Relaxed structures from a DFT study of the aqueous cleavage of the Si-N bond of SiF2-NH in the ring SiF2NH(SiH2NH)2 (a cluster model of silicon nitride) by F⁻; 3 further explicit waters

They can include metastable forms and fragments. Learned potentials proposed many of the starting structures.

The reactants' complex (3 F, 13 H, 3 N, 3 O and 3 Si atoms, charge -1, singlet), relaxed in B3LYP-D4 in a continuum of water:
25
pbc="F F F"
F -2.269 0.477 -1.248
Si -1.284 -0.647 -0.622
F -2.207 -1.132 0.619
N 0.157 0.014 -0.081
Si 1.791 -0.41 -0.467
N 1.728 -1.851 -1.417
Si 0.448 -2.637 -2.258
N -1.032 -1.888 -1.735
F -0.255 2.095 1.742
O 2.323 2.478 1.885
O -1.688 0.444 3.199
O -1.947 3.218 0.08
H 0.053 0.8 0.592
H 2.579 -0.657 0.767
H 2.455 0.707 -1.188
H 2.632 -2.32 -1.514
H 0.452 -4.091 -1.95
H 0.555 -2.509 -3.735
H -1.871 -2.238 -2.206
H 1.341 2.327 1.854
H 2.688 1.657 2.246
H -1.995 -0.208 2.551
H -1.141 1.078 2.664
H -2.213 2.483 -0.493
H -1.301 2.809 0.714

The products' complex (3 F, 13 H, 3 N, 3 O and 3 Si atoms, charge -1, singlet), relaxed in B3LYP-D4 in a continuum of water:
25
pbc="F F F"
F 1.023 1.263 -0.85
Si -0.449 2.139 -0.706
F -1.903 3.04 -0.51
N -1.335 0.736 -1.216
Si -0.675 -0.737 -1.851
N 0.139 -1.725 -0.689
Si 1.784 -1.663 -0.188
N 2.021 -0.623 1.191
F -0.136 2.338 0.904
O -0.112 -0.837 2.982
O -2.366 -0.295 1.442
O 0.188 3.309 -1.722
H -2.323 0.894 -1.414
H 0.287 -0.498 -2.952
H -1.842 -1.494 -2.371
H -0.485 -2.22 -0.047
H 2.578 -1.259 -1.374
H 2.228 -3.002 0.275
H 2.868 -0.792 1.737
H -2.003 0.05 0.603
H 0.666 -0.798 2.355
H -1.571 -0.5 1.987
H -0.116 -1.746 3.317
H -0.42 4.046 -1.877
H 1.954 0.375 0.974

An intermediate (3 F, 13 H, 3 N, 3 O and 3 Si atoms, charge -1, singlet), relaxed in B3LYP-D4 in a continuum of water:
25
pbc="F F F"
F 1.965 1.248 -2.345
Si 1.095 0.733 -1.048
F 1.831 -0.831 -1.247
N 1.708 0.795 0.576
Si 1.594 -0.638 1.531
N 0.075 -1.443 1.169
Si -0.724 -1.522 -0.388
N -0.471 -0.035 -1.253
F 0.407 2.313 -0.959
O -1.739 0.382 2.492
O -1.589 2.73 0.965
O -0.691 -0.666 -4.042
H 1.512 1.657 1.084
H 1.578 -0.248 2.965
H 2.737 -1.562 1.333
H -0.083 -2.28 1.739
H -2.182 -1.674 -0.154
H -0.268 -2.696 -1.17
H -0.598 -0.463 -3.078
H -1.116 -0.273 2.091
H -1.608 1.898 1.489
H -1.397 0.535 3.386
H -0.887 2.594 0.301
H -1.259 0.61 -1.175
H 0.11 -1.165 -4.262

An intermediate (3 F, 13 H, 3 N, 3 O and 3 Si atoms, charge -1, singlet), relaxed in B3LYP-D4 in a continuum of water:
25
pbc="F F F"
F -2.309 -0.327 -2.024
Si -1.388 0.856 -1.335
F -2.089 1.99 -2.374
N -0.743 -0.705 -0.141
Si 0.648 -1.693 -0.657
N 1.95 -0.574 -0.656
Si 1.846 0.94 -1.497
N 0.199 1.113 -1.973
F -0.909 0.824 2.231
O 1.716 0.538 2.295
O -1.933 -1.349 3.273
O -1.972 1.609 0.008
H -0.58 -0.318 0.806
H 0.277 -2.262 -1.97
H 0.922 -2.776 0.31
H 2.875 -0.918 -0.39
H 2.335 2.02 -0.6
H 2.678 0.979 -2.727
H 1.892 0.18 1.407
H -1.584 -1.283 -0.04
H -1.539 -2.067 2.757
H -1.543 -0.522 2.884
H 0.735 0.68 2.304
H 0.133 1.726 -2.789
H -1.618 1.338 0.899

An intermediate (3 F, 13 H, 3 N, 3 O and 3 Si atoms, charge -1, singlet), relaxed in B3LYP-D4 in a continuum of water:
25
pbc="F F F"
F -0.098 2.363 -2.876
Si -0.198 1.037 -1.83
F -1.224 0.293 -2.886
N -0.902 1.975 -0.558
Si -1.068 1.91 1.156
N -1.58 0.307 1.541
Si -1.809 -0.895 0.347
N -0.421 -0.713 -0.764
F 2.319 -0.904 -0.165
O 2.232 0.062 2.266
O 1.886 -3.488 -0.203
O 1.414 0.722 -1.963
H -1.106 2.916 -0.902
H 0.192 2.193 1.902
H -2.041 2.962 1.544
H -1.555 0.008 2.517
H -1.802 -2.233 0.977
H -3.012 -0.729 -0.496
H 1.823 0.079 -1.321
H 1.636 0.825 2.229
H 2.059 -2.51 -0.185
H 0.968 -3.578 0.093
H 2.258 -0.285 1.335
H -0.441 -1.433 -1.495
H 0.468 -0.883 -0.261

An intermediate (3 F, 13 H, 3 N, 3 O and 3 Si atoms, charge -1, singlet), relaxed in B3LYP-D4 in a continuum of water:
25
pbc="F F F"
F -1.023 -1.053 -1.875
Si -0.405 -1.501 -0.296
F 0.132 -1.958 1.284
N 1.183 -1.001 -0.798
Si 1.35 0.43 -1.743
N 0.222 1.628 -1.14
Si -1.379 1.341 -0.521
N -1.407 -0.174 0.374
F -3.789 -0.969 0.494
O 1.55 2.215 1.469
O 1.657 -0.261 2.78
O -1.027 -3.043 -0.472
H 1.921 -1.137 -0.108
H 2.725 0.963 -1.567
H 1.148 0.193 -3.194
H 0.341 2.561 -1.547
H -2.416 1.317 -1.576
H -1.717 2.432 0.426
H -2.814 -0.646 0.433
H 1.13 2.041 0.601
H 2.56 -0.612 2.771
H 1.133 -0.905 2.259
H 1.589 1.334 1.906
H -1.199 -0.018 1.364
H -1.465 -3.18 -1.324

An intermediate (3 F, 13 H, 3 N, 3 O and 3 Si atoms, charge -1, singlet), relaxed in B3LYP-D4 in a continuum of water:
25
pbc="F F F"
F -1.291 1.292 2.205
Si -0.722 0.887 0.625
F -0.271 -0.674 1.255
N -0.005 0.47 -0.972
Si 1.181 -0.683 -1.365
N 2.561 -0.205 -0.419
Si 2.529 1.331 0.33
N 1.091 1.473 1.391
F -0.924 2.528 0.164
O -2.859 -1.677 -1.409
O -1.563 -3.033 0.697
O -2.334 0.407 0.156
H -0.37 1.019 -1.748
H 1.438 -0.598 -2.832
H 0.894 -2.111 -1.069
H 3.329 -0.843 -0.212
H 3.748 1.482 1.16
H 2.416 2.475 -0.599
H 0.964 2.444 1.697
H -2.651 -0.863 -0.864
H -1.069 -2.228 0.957
H -2.272 -1.619 -2.176
H -2.058 -2.726 -0.093
H 1.217 0.931 2.252
H -2.978 0.521 0.867

An intermediate (3 F, 13 H, 3 N, 3 O and 3 Si atoms, charge -1, singlet), relaxed in B3LYP-D4 in a continuum of water:
25
pbc="F F F"
F -0.677 2.252 1.493
Si -0.116 1.335 0.171
F -1.729 1.109 -0.391
N 0.454 0.398 -1.61
Si -0.731 -0.688 -2.382
N -1.246 -1.789 -1.18
Si -1.307 -1.51 0.539
N -0.201 -0.28 1.001
F -0.027 2.77 -0.778
O -0.859 0.324 3.677
O 3.196 -0.529 -0.161
O 1.574 1.488 0.595
H 1.325 -0.103 -1.4
H -1.763 0.187 -2.983
H -0.083 -1.446 -3.482
H -1.508 -2.721 -1.505
H -2.684 -1.175 0.981
H -0.935 -2.79 1.202
H -0.642 0.104 2.728
H 2.644 0.226 0.178
H 1.944 2.335 0.313
H 0.719 1.16 -2.241
H 2.919 -1.29 0.37
H -0.989 1.284 3.642
H 0.723 -0.653 1.223

A reactant or product on its own (2 F, 7 H, 3 N and 3 Si atoms, singlet), relaxed in B3LYP-D4 in a continuum of water:
15
pbc="F F F"
F -2.039 1.115 1.892
Si -0.765 0.181 1.55
F -0.505 -0.47 3.004
N 0.544 1.108 1.037
Si 1.443 1.02 -0.452
N 0.535 0.011 -1.515
Si -0.592 -1.253 -1.204
N -1.136 -1.027 0.433
H 0.889 1.803 1.705
H 1.594 2.366 -1.055
H 2.806 0.498 -0.174
H 0.693 0.199 -2.508
H -0.015 -2.618 -1.315
H -1.705 -1.165 -2.182
H -1.747 -1.77 0.783

A reactant or product on its own (3 F, 8 H, 3 N and 3 Si atoms, singlet), relaxed in B3LYP-D4 in a continuum of water:
17
pbc="F F F"
N -1.03 0.32 2.42
Si -1.712 -0.262 0.96
N -0.523 -1.095 0.012
Si -0.136 -0.915 -1.652
N 1.197 0.22 -1.74
Si 1.94 0.946 -0.437
F 0.986 1.865 0.455
F 3.127 1.893 -0.92
F 2.588 -0.062 0.615
H -1.603 0.376 3.26
H -0.308 1.038 2.417
H -2.235 0.773 0.027
H -2.832 -1.139 1.386
H -0.022 -1.841 0.501
H -1.286 -0.368 -2.404
H 0.286 -2.208 -2.235
H 1.564 0.46 -2.665
